Relaxed crystal structures

GeSi7 (I-42m), relaxed in r2SCAN:
{"group": "I-42m", "cell": {"a": 5.469, "c": 10.937}, "sites": [["Ge", "2a", 0, 0, 0], ["Si", "2b", 0, 0, 0.5], ["Si", "4d", 0, 0.5, 0.25], ["Si", "8i", 0.2534, 0.2534, 0.1262]]}

ZnIn2GeN4 (I-4), relaxed in r2SCAN:
{"group": "I-4", "cell": {"a": 4.754, "c": 9.426}, "sites": [["In", "2a", 0, 0, 0], ["In", "2c", 0, 0.5, 0.25], ["Ge", "2b", 0, 0, 0.5], ["Zn", "2d", 0, 0.5, 0.75], ["N", "8g", 0.2147, 0.2334, 0.6184]]}

CdIn2GeN4 (I-4), relaxed in r2SCAN:
{"group": "I-4", "cell": {"a": 4.835, "c": 9.799}, "sites": [["In", "2a", 0, 0, 0], ["In", "2c", 0, 0.5, 0.25], ["Ge", "2b", 0, 0, 0.5], ["Cd", "2d", 0, 0.5, 0.75], ["N", "8g", 0.2326, 0.2151, 0.6108]]}

CdIn2GeN4 (Pc), relaxed in r2SCAN:
{"group": "Pn", "cell": {"a": 6.819, "b": 6.012, "c": 5.596, "beta": 90.13}, "sites": [["Ge", "2a", 0, 0.8307, 0], ["In", "2a", 0.4997, 0.8482, 0.9975], ["In", "2a", 0.2477, 0.3295, 0.9979], ["Cd", "2a", 0.7522, 0.3318, 0.9981], ["N", "2a", 0.227, 0.6755, 0.9039], ["N", "2a", 0.7727, 0.6915, 0.8835], ["N", "2a", 0.0086, 0.1212, 0.8827], ["N", "2a", 0.4912, 0.1693, 0.8319]]}

Cd2SnGeN4 (I-4), relaxed in r2SCAN:
{"group": "I-4", "cell": {"a": 4.996, "c": 9.163}, "sites": [["Cd", "2a", 0, 0, 0], ["Cd", "2c", 0, 0.5, 0.25], ["Ge", "2b", 0, 0, 0.5], ["Sn", "2d", 0, 0.5, 0.75], ["N", "8g", 0.1988, 0.2323, 0.6173]]}

CdIn3GeN5 (C2221), relaxed in r2SCAN:
{"group": "C222_1", "cell": {"a": 4.976, "b": 23.578, "c": 4.966}, "sites": [["In", "4b", 0, 0.0546, 0.25], ["In", "4b", 0, 0.4478, 0.25], ["In", "4b", 0, 0.2503, 0.25], ["Ge", "4b", 0, 0.6514, 0.25], ["Cd", "4b", 0, 0.847, 0.25], ["N", "4a", 0.2404, 0, 0], ["N", "8c", 0.2829, 0.1057, 0.4713], ["N", "8c", 0.7154, 0.1982, 0.4639]]}

CaIn3GeN5 (C2221), relaxed in r2SCAN:
{"group": "C222_1", "cell": {"a": 5.144, "b": 22.403, "c": 5.134}, "sites": [["In", "4b", 0, 0.0551, 0.25], ["In", "4b", 0, 0.4481, 0.25], ["In", "4b", 0, 0.2504, 0.25], ["Ge", "4b", 0, 0.6513, 0.25], ["Ca", "4b", 0, 0.8446, 0.25], ["N", "4a", 0.2381, 0, 0], ["N", "8c", 0.285, 0.106, 0.4702], ["N", "8c", 0.7104, 0.1993, 0.4584]]}

CdIn3GeN5 (C2221), relaxed in r2SCAN:
{"group": "C222_1", "cell": {"a": 5.056, "b": 23.682, "c": 4.859}, "sites": [["Ge", "4b", 0, 0.0452, 0.25], ["Cd", "4b", 0, 0.4553, 0.25], ["In", "4b", 0, 0.2476, 0.25], ["In", "4b", 0, 0.6449, 0.25], ["In", "4b", 0, 0.8582, 0.25], ["N", "4a", 0.1887, 0, 0], ["N", "8c", 0.2246, 0.0911, 0.4606], ["N", "8c", 0.7461, 0.1967, 0.5107]]}

CdIn3GeN5 (P2221), relaxed in r2SCAN:
{"group": "P222_1", "cell": {"a": 4.917, "b": 23.648, "c": 5.01}, "sites": [["Ge", "2c", 0, 0.0454, 0.25], ["Cd", "2d", 0.5, 0.9565, 0.25], ["Ge", "2d", 0.5, 0.1357, 0.25], ["Cd", "2c", 0, 0.8671, 0.25], ["In", "2c", 0, 0.2318, 0.25], ["In", "2d", 0.5, 0.7653, 0.25], ["In", "2d", 0.5, 0.3389, 0.25], ["In", "2c", 0, 0.6589, 0.25], ["In", "2c", 0, 0.4464, 0.25], ["In", "2d", 0.5, 0.5531, 0.25], ["N", "2a", 0.1779, 0, 0], ["N", "4e", 0.2563, 0.0893, 0.4346], ["N", "4e", 0.713, 0.1809, 0.476], ["N", "4e", 0.2424, 0.2866, 0.5019], ["N", "4e", 0.7472, 0.3933, 0.4985], ["N", "2b", 0.7511, 0.5, 0]]}

CdIn3GeN5 (P21), relaxed in r2SCAN:
{"group": "P2_1", "cell": {"a": 7.013, "b": 5.611, "c": 14.926, "beta": 96.74}, "sites": [["Ge", "2a", 0.7823, -0.0017, 0.1278], ["Ge", "2a", 0.6837, 0, 0.7324], ["Cd", "2a", 0.2822, 0.9949, 0.1319], ["Cd", "2a", 0.186, 0.9965, 0.7401], ["In", "2a", 0.9803, -0.0028, 0.9306], ["In", "2a", 0.4851, -0.0029, 0.9309], ["In", "2a", 0.0834, -0.0013, 0.3269], ["In", "2a", 0.5778, -0.0007, 0.324], ["In", "2a", 0.8804, 0.0032, 0.5365], ["In", "2a", 0.3885, 0.0032, 0.5353], ["N", "2a", 0.9842, 0.8813, 0.069], ["N", "2a", 0.5502, 0.8815, 0.0695], ["N", "2a", 0.813, 0.9037, 0.2495], ["N", "2a", 0.3154, 0.8312, 0.2708], ["N", "2a", 0.8895, 0.8842, 0.6748], ["N", "2a", 0.4495, 0.8848, 0.6742], ["N", "2a", 0.713, 0.8994, 0.8526], ["N", "2a", 0.2202, 0.8301, 0.8801], ["N", "2a", 0.115, 0.8881, 0.4674], ["N", "2a", 0.6184, 0.887, 0.462]]}
